Relaxed structures: Pnma BaCu2Se2(101) on P63/mmc CaIn2P2(0001)

1 cell of BaCu2Se2(101) on 4 of CaIn2P2(0001), with [010] along [11-20]; the film is strained by −2.6% and −3.4% in the plane and +3.0% along its normal. The learned potential PET-MAD placed the film on the substrate, for up to three pairs of terminations. DFT then relaxed up to 6 Å on each side of the interface, with the rest of the substrate held and the rest of the film rigid, and the same atoms of each slab alone.

The interface (16 Ba, 12 Ca, 32 Cu, 24 In, 24 P and 32 Se atoms), relaxed in r2SCAN+rVV10:
140
Lattice="4.0356 0 0 0 13.9797 0 0 0 67.2" pbc="T T F"
In 2.017 1.164 6.678
In 0 4.659 6.678
In 2.017 8.154 6.678
In 0 11.649 6.678
P 0.001 2.332 7.934
P 2.019 5.827 7.934
P 0.001 9.322 7.934
P 2.019 12.817 7.934
Ca 0.002 0.003 9.662
Ca 2.019 3.498 9.662
Ca 0.002 6.993 9.662
Ca 2.019 10.488 9.662
P 2.018 1.165 11.48
P 0 4.66 11.48
P 2.018 8.155 11.48
P 0 11.65 11.48
In 0 2.33 12.657
In 2.018 5.825 12.657
In 0 9.32 12.657
In 2.018 12.815 12.657
In 0 2.33 15.436
In 2.018 5.825 15.436
In 0 9.32 15.436
In 2.018 12.815 15.436
P 2.018 1.165 16.613
P 0 4.66 16.613
P 2.018 8.155 16.613
P 0 11.65 16.613
Ca 0 0 18.402
Ca 2.018 3.495 18.402
Ca 0 6.99 18.402
Ca 2.018 10.485 18.402
P 0 2.33 20.191
P 2.018 5.825 20.191
P 0 9.32 20.191
P 2.018 12.815 20.191
In 2.018 1.165 21.367
In 0 4.66 21.367
In 2.018 8.155 21.367
In 0 11.65 21.367
In 2.018 1.165 24.147
In 0 4.66 24.147
In 2.018 8.155 24.147
In 0 11.65 24.147
P 0 2.33 25.324
P 2.018 5.825 25.324
P 0 9.32 25.324
P 2.018 12.815 25.324
Ca 0.044 0.046 27.112
Ca 2.025 3.494 27.069
Ca 3.955 7.011 27.125
Ca 2.029 10.457 27.14
P 2.102 1.273 28.808
P 0.021 4.59 28.909
P 1.796 8.188 28.922
P 0.061 11.534 29.064
In 2.088 12.926 29.766
In 2.025 5.838 29.865
In 0.112 2.32 30.29
In 3.729 9.108 30.44
Se 2.425 13.595 32.287
Cu 0.397 0.957 32.413
Se 2.436 5.94 32.435
Cu 2.908 8.329 32.844
Ba 0.469 11.321 33.106
Ba 2.491 3.163 33.843
Cu 0.441 6.127 33.75
Se 0.809 8.523 34.337
Cu 2.511 13.701 34.892
Se 0.489 0.985 34.989
Se 2.582 11.476 35.769
Se 0.533 4.834 35.934
Cu 0.577 10.113 36.228
Ba 2.665 7.355 36.546
Cu 0.545 2.575 36.892
Cu 2.565 4.17 37.352
Ba 0.554 13.284 37.707
Cu 2.569 10.467 38.023
Se 2.571 1.88 38.239
Se 0.553 9.133 38.516
Se 2.572 5.705 39.331
Cu 0.556 6.955 39.566
Se 2.573 12.137 39.876
Cu 2.573 0.639 40.369
Ba 0.554 3.51 40.364
Ba 2.575 9.279 41.228
Cu 0.556 12.147 41.219
Se 0.556 0.649 41.71
Cu 2.575 5.83 42.026
Se 0.556 7.08 42.256
Se 2.573 3.648 43.07
Se 0.555 10.907 43.343
Cu 0.555 2.323 43.568
Ba 2.572 13.48 43.888
Cu 0.554 8.604 44.21
Cu 2.572 10.321 44.715
Ba 0.554 5.441 45.043
Cu 2.569 2.624 45.359
Se 2.571 8.016 45.575
Se 0.553 1.29 45.852
Se 2.572 11.841 46.667
Cu 0.556 13.092 46.902
Se 2.573 4.295 47.212
Cu 2.573 6.776 47.705
Ba 0.554 9.647 47.7
Ba 2.575 1.436 48.564
Cu 0.556 4.304 48.555
Se 0.556 6.786 49.046
Cu 2.575 11.967 49.362
Se 0.556 13.217 49.592
Se 2.573 9.785 50.406
Se 0.555 3.064 50.679
Cu 0.555 8.46 50.904
Ba 2.572 5.637 51.224
Cu 0.554 0.761 51.546
Cu 2.572 2.479 52.051
Ba 0.554 11.578 52.379
Cu 2.569 8.761 52.695
Se 2.571 0.174 52.911
Se 0.553 7.427 53.188
Se 2.572 3.999 54.003
Cu 0.556 5.249 54.238
Se 2.573 10.432 54.548
Ba 0.554 1.804 55.036
Cu 2.573 12.913 55.041
Ba 2.574 7.575 55.843
Cu 0.556 10.446 55.937
Se 0.556 12.93 56.396
Cu 2.575 4.175 56.598
Se 0.556 5.401 56.854
Se 2.573 2.058 57.706
Se 0.556 9.293 58.131
Cu 0.553 0.622 58.167
Ba 2.571 11.815 58.627
Cu 0.554 6.801 58.894
Cu 2.572 8.279 59.001
Ba 0.555 3.769 59.642
Cu 2.571 0.799 59.794
Se 2.571 6.242 60.213
Se 0.555 13.85 60.537

The strained slab of Pnma BaCu2Se2(101) alone (16 Ba, 32 Cu and 32 Se atoms), relaxed in r2SCAN+rVV10:
80
Lattice="4.0356 0 0 0 13.9797 0 0 0 43.2" pbc="T T F"
Se 2.564 5.656 7.247
Se 2.577 13.463 7.367
Cu 0.547 6.13 8.227
Cu 0.559 0.292 8.283
Ba 0.558 11.223 8.51
Cu 2.566 7.466 8.806
Ba 2.573 3.343 9.422
Se 0.55 8.4 9.771
Cu 2.574 13.739 9.907
Se 0.555 1.075 10.521
Se 2.572 11.511 11.153
Se 0.554 4.835 11.487
Cu 0.554 10.132 11.664
Ba 2.57 7.355 12.066
Cu 0.555 2.634 12.466
Cu 2.572 4.19 12.859
Ba 0.556 13.292 13.171
Cu 2.571 10.475 13.487
Se 2.573 1.888 13.703
Se 0.554 9.141 13.98
Se 2.574 5.713 14.795
Cu 0.557 6.963 15.031
Se 2.574 12.146 15.34
Cu 2.574 0.647 15.833
Ba 0.555 3.518 15.828
Ba 2.576 9.287 16.692
Cu 0.557 12.155 16.683
Se 0.557 0.657 17.174
Cu 2.576 5.838 17.49
Se 0.557 7.088 17.72
Se 2.574 3.656 18.534
Se 0.556 10.915 18.807
Cu 0.556 2.331 19.032
Ba 2.574 13.488 19.352
Cu 0.555 8.612 19.674
Cu 2.574 10.329 20.179
Ba 0.556 5.449 20.507
Cu 2.571 2.632 20.823
Se 2.573 8.024 21.039
Se 0.554 1.298 21.316
Se 2.574 11.849 22.131
Cu 0.557 13.1 22.366
Se 2.574 4.303 22.676
Cu 2.574 6.784 23.169
Ba 0.555 9.655 23.164
Ba 2.576 1.444 24.028
Cu 0.557 4.312 24.019
Se 0.557 6.794 24.51
Cu 2.576 11.975 24.826
Se 0.557 13.225 25.056
Se 2.574 9.793 25.87
Se 0.556 3.072 26.143
Cu 0.556 8.468 26.368
Ba 2.574 5.645 26.688
Cu 0.555 0.769 27.01
Cu 2.574 2.487 27.515
Ba 0.556 11.586 27.843
Cu 2.571 8.769 28.159
Se 2.573 0.182 28.375
Se 0.554 7.435 28.652
Se 2.574 4.007 29.467
Cu 0.557 5.257 29.702
Se 2.574 10.44 30.012
Ba 0.555 1.812 30.5
Cu 2.574 12.921 30.505
Ba 2.575 7.583 31.306
Cu 0.557 10.454 31.401
Se 0.557 12.938 31.86
Cu 2.576 4.183 32.062
Se 0.557 5.409 32.318
Se 2.574 2.066 33.17
Cu 0.555 0.63 33.632
Se 0.557 9.301 33.595
Ba 2.572 11.823 34.091
Cu 0.555 6.809 34.358
Cu 2.574 8.287 34.465
Ba 0.556 3.777 35.106
Cu 2.573 0.807 35.258
Se 2.572 6.25 35.677
Se 0.556 13.858 36.001

The interface (16 Ba, 12 Ca, 32 Cu, 24 In, 24 P and 32 Se atoms), relaxed in r2SCAN+rVV10:
140
Lattice="4.0356 0 0 0 13.9797 0 0 0 67.2" pbc="T T F"
In 2.017 1.164 6.548
In 0 4.659 6.548
In 2.017 8.154 6.548
In 0 11.649 6.548
P 0.001 2.332 7.805
P 2.019 5.827 7.805
P 0.001 9.322 7.805
P 2.019 12.817 7.805
Ca 0.002 0.003 9.533
Ca 2.019 3.498 9.533
Ca 0.002 6.993 9.533
Ca 2.019 10.488 9.533
P 2.018 1.165 11.35
P 0 4.66 11.35
P 2.018 8.155 11.35
P 0 11.65 11.35
In 0 2.33 12.527
In 2.018 5.825 12.527
In 0 9.32 12.527
In 2.018 12.815 12.527
In 0 2.33 15.306
In 2.018 5.825 15.306
In 0 9.32 15.306
In 2.018 12.815 15.306
P 2.018 1.165 16.483
P 0 4.66 16.483
P 2.018 8.155 16.483
P 0 11.65 16.483
Ca 0 0 18.272
Ca 2.018 3.495 18.272
Ca 0 6.99 18.272
Ca 2.018 10.485 18.272
P 0 2.33 20.061
P 2.018 5.825 20.061
P 0 9.32 20.061
P 2.018 12.815 20.061
In 2.018 1.165 21.238
In 0 4.66 21.238
In 2.018 8.155 21.238
In 0 11.65 21.238
In 2.018 1.165 24.017
In 0 4.66 24.017
In 2.018 8.155 24.017
In 0 11.65 24.017
P 0 2.33 25.194
P 2.018 5.825 25.194
P 0 9.32 25.194
P 2.018 12.815 25.194
Ca 4.011 13.932 26.918
Ca 1.995 3.588 26.98
Ca 0.055 6.965 26.989
Ca 2.003 10.496 27.039
P 1.97 1.148 28.561
P 2.153 8.083 28.768
P 3.989 4.76 28.87
P 3.922 11.685 28.963
In 3.991 2.36 29.558
In 0.15 9.263 29.844
In 1.849 13.005 30.107
In 1.977 5.818 30.359
Se 3.735 1.878 32.109
Se 1.487 9.241 32.243
Cu 1.724 0.432 32.299
Cu 1.76 6.878 32.748
Ba 3.685 11.771 32.783
Cu 3.643 8.514 33.605
Ba 1.68 3.75 33.807
Cu 3.671 0.818 34.314
Se 3.694 6.224 34.298
Se 1.651 13.497 34.691
Se 3.62 10.098 35.51
Cu 1.605 11.337 35.758
Se 3.666 2.556 36.022
Cu 3.654 5.036 36.471
Ba 1.632 7.866 36.464
Cu 1.639 2.592 37.362
Ba 3.658 13.703 37.371
Se 1.639 5.074 37.853
Cu 3.657 10.255 38.169
Se 1.638 11.505 38.399
Se 3.655 8.073 39.213
Se 1.638 1.352 39.486
Cu 1.638 6.748 39.712
Ba 3.655 3.925 40.031
Cu 1.637 13.029 40.353
Cu 3.655 0.766 40.858
Ba 1.637 9.866 41.186
Cu 3.652 7.049 41.502
Se 3.654 12.441 41.718
Se 1.636 5.715 41.995
Se 3.655 2.286 42.81
Cu 1.638 3.537 43.045
Se 3.655 8.719 43.355
Ba 1.637 0.092 43.843
Cu 3.656 11.201 43.848
Ba 3.658 5.861 44.707
Cu 1.639 8.729 44.698
Se 1.639 11.211 45.189
Cu 3.657 2.412 45.505
Se 1.638 3.662 45.735
Se 3.655 0.23 46.549
Se 1.638 7.489 46.822
Cu 1.638 12.885 47.047
Ba 3.655 10.062 47.367
Cu 1.637 5.186 47.689
Cu 3.655 6.903 48.194
Ba 1.637 2.023 48.522
Cu 3.652 13.186 48.838
Se 3.654 4.598 49.054
Se 1.636 11.852 49.331
Se 3.655 8.423 50.146
Cu 1.638 9.674 50.382
Se 3.655 0.876 50.691
Cu 3.656 3.358 51.184
Ba 1.637 6.229 51.179
Cu 1.639 0.886 52.034
Ba 3.658 11.997 52.043
Se 1.639 3.368 52.525
Cu 3.657 8.549 52.841
Se 1.638 9.799 53.071
Se 3.655 6.367 53.885
Se 1.638 13.626 54.158
Cu 1.638 5.042 54.383
Ba 3.655 2.219 54.703
Cu 1.637 11.323 55.025
Cu 3.654 12.936 55.397
Ba 1.633 8.179 55.791
Cu 3.652 5.413 56.21
Se 3.655 10.716 56.376
Se 1.637 4.025 56.713
Se 3.656 0.476 57.392
Cu 1.638 1.811 57.95
Se 3.642 7.139 58.127
Ba 1.639 12.182 58.438
Cu 1.619 8.087 59.074
Ba 3.663 4.264 59.316
Cu 3.663 1.182 59.666
Cu 3.634 9.312 59.732
Se 1.645 2.072 60.519
Se 1.616 9.905 60.674

The strained slab of Pnma BaCu2Se2(101) alone (16 Ba, 32 Cu and 32 Se atoms), relaxed in r2SCAN+rVV10:
80
Lattice="4.0356 0 0 0 13.9797 0 0 0 43.2" pbc="T T F"
Se 3.65 1.584 7.163
Se 1.632 9.253 7.512
Cu 1.632 0.727 7.968
Ba 3.65 11.726 8.088
Cu 1.632 7.23 8.734
Cu 3.65 8.675 8.818
Ba 1.632 3.668 9.075
Cu 3.65 0.882 9.537
Se 3.65 6.183 9.602
Se 1.633 13.421 10.043
Se 3.651 10.088 10.864
Cu 1.633 11.3 11.138
Se 3.65 2.537 11.322
Cu 3.65 5.008 11.784
Ba 1.633 7.902 11.863
Cu 1.632 2.583 12.692
Ba 3.651 13.694 12.7
Se 1.632 5.065 13.182
Cu 3.651 10.245 13.498
Se 1.632 11.495 13.729
Se 3.649 8.063 14.543
Se 1.631 1.343 14.816
Cu 1.631 6.738 15.041
Ba 3.649 3.915 15.361
Cu 1.63 13.02 15.682
Cu 3.649 0.757 16.188
Ba 1.631 9.856 16.515
Cu 3.646 7.04 16.832
Se 3.647 12.432 17.047
Se 1.629 5.705 17.325
Se 3.649 2.277 18.14
Cu 1.632 3.527 18.375
Se 3.649 8.71 18.685
Ba 1.63 0.082 19.172
Cu 3.649 11.192 19.177
Ba 3.651 5.851 20.036
Cu 1.632 8.72 20.028
Se 1.632 11.201 20.518
Cu 3.651 2.403 20.834
Se 1.632 3.652 21.064
Se 3.649 0.221 21.878
Se 1.631 7.48 22.152
Cu 1.631 12.875 22.377
Ba 3.649 10.052 22.697
Cu 1.63 5.177 23.018
Cu 3.649 6.894 23.524
Ba 1.631 2.014 23.852
Cu 3.646 13.177 24.168
Se 3.647 4.589 24.383
Se 1.629 11.842 24.661
Se 3.649 8.414 25.476
Cu 1.632 9.664 25.711
Se 3.649 0.867 26.021
Cu 3.649 3.349 26.513
Ba 1.63 6.219 26.508
Cu 1.632 0.877 27.364
Ba 3.651 11.988 27.372
Se 1.632 3.359 27.854
Cu 3.651 8.539 28.17
Se 1.632 9.789 28.401
Se 3.649 6.357 29.215
Se 1.631 13.617 29.488
Cu 1.631 5.032 29.713
Ba 3.649 2.209 30.032
Cu 1.63 11.313 30.354
Cu 3.648 12.926 30.727
Ba 1.626 8.169 31.121
Cu 3.646 5.404 31.539
Se 3.648 10.707 31.706
Se 1.631 4.015 32.042
Se 3.65 0.466 32.721
Cu 1.632 1.802 33.279
Se 3.635 7.129 33.456
Ba 1.633 12.172 33.767
Cu 1.613 8.078 34.404
Ba 3.657 4.255 34.645
Cu 3.656 1.172 34.995
Cu 3.628 9.303 35.061
Se 1.639 2.063 35.849
Se 1.61 9.895 36.003

The interface (16 Ba, 12 Ca, 32 Cu, 24 In, 24 P and 32 Se atoms), relaxed in r2SCAN+rVV10:
140
Lattice="4.0356 0 0 0 13.9797 0 0 0 69.12" pbc="T T F"
In 2.017 1.164 7.061
In 0 4.659 7.061
In 2.017 8.154 7.061
In 0 11.649 7.061
P 0.001 2.332 8.318
P 2.019 5.827 8.318
P 0.001 9.322 8.318
P 2.019 12.817 8.318
Ca 0.002 0.003 10.046
Ca 2.019 3.498 10.046
Ca 0.002 6.993 10.046
Ca 2.019 10.488 10.046
P 2.018 1.165 11.863
P 0 4.66 11.863
P 2.018 8.155 11.863
P 0 11.65 11.863
In 0 2.33 13.04
In 2.018 5.825 13.04
In 0 9.32 13.04
In 2.018 12.815 13.04
In 0 2.33 15.819
In 2.018 5.825 15.819
In 0 9.32 15.819
In 2.018 12.815 15.819
P 2.018 1.165 16.996
P 0 4.66 16.996
P 2.018 8.155 16.996
P 0 11.65 16.996
Ca 0 0 18.785
Ca 2.018 3.495 18.785
Ca 0 6.99 18.785
Ca 2.018 10.485 18.785
P 0 2.33 20.574
P 2.018 5.825 20.574
P 0 9.32 20.574
P 2.018 12.815 20.574
In 2.018 1.165 21.751
In 0 4.66 21.751
In 2.018 8.155 21.751
In 0 11.65 21.751
In 2.018 1.165 24.53
In 0 4.66 24.53
In 2.018 8.155 24.53
In 0 11.65 24.53
P 0 2.33 25.707
P 2.018 5.825 25.707
P 0 9.32 25.707
P 2.018 12.815 25.707
Ca 4.035 0.069 27.445
Ca 2.017 10.411 27.442
Ca 2.017 3.519 27.534
Ca 4.034 6.984 27.625
P 4.034 11.66 29.007
P 2.017 1.256 29.336
P 4.033 4.633 29.325
P 2.014 8.116 29.475
In 2.016 12.836 30.075
In 4.032 9.5 30.469
In 4.034 2.324 30.722
In 2.015 5.621 30.668
Se 2.013 12.192 32.534
Cu 4.03 10.927 32.696
Ba 2.011 8.413 33.067
Cu 2.011 4.993 33.316
Se 4.029 6.114 33.885
Se 2.008 2.604 34.467
Se 4.027 10.095 35.072
Cu 4.026 1.747 35.303
Ba 2.008 12.719 35.541
Cu 4.026 7.76 35.846
Cu 2.009 9.431 36.362
Ba 4.026 4.583 36.596
Cu 2.008 1.87 36.93
Se 2.008 7.12 37.185
Se 4.026 0.444 37.43
Se 2.008 11.001 38.267
Cu 4.027 12.251 38.502
Se 2.008 3.454 38.812
Cu 2.009 5.936 39.304
Ba 4.025 8.806 39.3
Ba 2.01 0.595 40.163
Cu 4.027 3.464 40.155
Se 4.027 5.946 40.645
Cu 2.01 11.126 40.961
Se 4.027 12.376 41.192
Se 2.008 8.944 42.006
Se 4.026 2.224 42.279
Cu 4.026 7.619 42.504
Ba 2.008 4.796 42.824
Cu 4.025 13.9 43.145
Cu 2.008 1.638 43.651
Ba 4.025 10.738 43.978
Cu 2.005 7.921 44.295
Se 2.007 13.313 44.51
Se 4.024 6.586 44.788
Se 2.008 3.158 45.602
Cu 4.027 4.408 45.838
Se 2.008 9.591 46.148
Ba 4.025 0.963 46.635
Cu 2.009 12.073 46.64
Ba 2.01 6.732 47.499
Cu 4.027 9.601 47.491
Se 4.027 12.082 47.981
Cu 2.01 3.283 48.297
Se 4.027 4.533 48.528
Se 2.008 1.101 49.342
Se 4.026 8.361 49.615
Cu 4.026 13.756 49.84
Ba 2.008 10.933 50.16
Cu 4.025 6.058 50.481
Cu 2.008 7.775 50.987
Ba 4.025 2.895 51.315
Cu 2.005 0.078 51.631
Se 2.007 5.47 51.846
Se 4.024 12.723 52.124
Se 2.008 9.295 52.938
Cu 4.027 10.545 53.174
Se 2.008 1.748 53.484
Cu 2.009 4.23 53.976
Ba 4.025 7.1 53.971
Cu 4.027 1.758 54.827
Ba 2.01 12.869 54.835
Se 4.027 4.24 55.317
Cu 2.01 9.42 55.633
Se 4.027 10.67 55.863
Se 2.008 7.298 56.758
Se 4.026 0.564 56.952
Cu 4.025 5.866 57.138
Ba 2.007 3.07 57.45
Cu 4.022 12.23 57.72
Cu 2.006 13.978 58.346
Cu 2.004 5.93 58.777
Ba 4.023 8.973 58.783
Se 2.006 11.592 58.984
Se 4.023 4.988 59.551
Cu 4.025 2.673 60.183
Se 2.006 1.446 60.387
Cu 2.012 10.387 61.126
Ba 4.024 13.025 61.081
Se 4.031 9.859 62.054

The strained slab of Pnma BaCu2Se2(101) alone (16 Ba, 32 Cu and 32 Se atoms), relaxed in r2SCAN+rVV10:
80
Lattice="4.0356 0 0 0 13.9797 0 0 0 43.2" pbc="T T F"
Se 2.006 11.909 6.629
Cu 4.023 11.372 7.506
Ba 2.004 8.726 7.578
Se 4.021 6.315 8.304
Cu 2.003 5.084 8.481
Se 2.003 2.752 9.094
Se 4.021 10.155 9.678
Cu 4.02 1.869 9.908
Ba 2.004 12.771 9.871
Cu 4.021 7.797 10.323
Cu 2.003 9.498 10.928
Ba 4.022 4.701 11.19
Cu 2.004 1.903 11.504
Se 2.004 7.194 11.725
Se 4.022 0.46 11.907
Se 2.004 11.07 12.8
Cu 4.023 12.32 13.035
Se 2.004 3.523 13.345
Cu 2.005 6.005 13.838
Ba 4.021 8.876 13.833
Ba 2.007 0.665 14.697
Cu 4.023 3.533 14.688
Se 4.023 6.015 15.179
Cu 2.006 11.196 15.495
Se 4.023 12.446 15.725
Se 2.004 9.014 16.539
Se 4.022 2.293 16.812
Cu 4.022 7.689 17.037
Ba 2.004 4.866 17.357
Cu 4.021 13.97 17.679
Cu 2.004 1.707 18.184
Ba 4.022 10.807 18.512
Cu 2.001 7.99 18.828
Se 2.003 13.382 19.044
Se 4.02 6.656 19.321
Se 2.004 3.227 20.136
Cu 4.023 4.478 20.371
Se 2.004 9.66 20.681
Ba 4.021 1.033 21.169
Cu 2.005 12.142 21.174
Ba 2.007 6.802 22.033
Cu 4.023 9.67 22.024
Se 4.023 12.152 22.515
Cu 2.006 3.353 22.831
Se 4.023 4.603 23.061
Se 2.004 1.171 23.875
Se 4.022 8.43 24.148
Cu 4.022 13.826 24.373
Ba 2.004 11.003 24.693
Cu 4.021 6.127 25.015
Cu 2.004 7.844 25.52
Ba 4.022 2.964 25.848
Cu 2.001 0.147 26.164
Se 2.003 5.539 26.38
Se 4.02 12.793 26.657
Se 2.004 9.364 27.472
Cu 4.023 10.614 27.707
Se 2.004 1.818 28.017
Cu 2.005 4.299 28.51
Ba 4.021 7.17 28.505
Cu 4.023 1.827 29.36
Ba 2.007 12.938 29.369
Se 4.023 4.309 29.851
Cu 2.006 9.49 30.167
Se 4.023 10.74 30.397
Se 2.005 7.367 31.291
Se 4.023 0.633 31.485
Cu 4.021 5.936 31.672
Ba 2.004 3.14 31.984
Cu 4.018 12.299 32.253
Cu 2.003 0.068 32.88
Cu 2 5.999 33.311
Ba 4.02 9.042 33.317
Se 2.002 11.661 33.517
Se 4.019 5.058 34.085
Cu 4.021 2.743 34.716
Se 2.002 1.516 34.921
Ba 4.02 13.095 35.615
Cu 2.008 10.457 35.659
Se 4.027 9.929 36.587
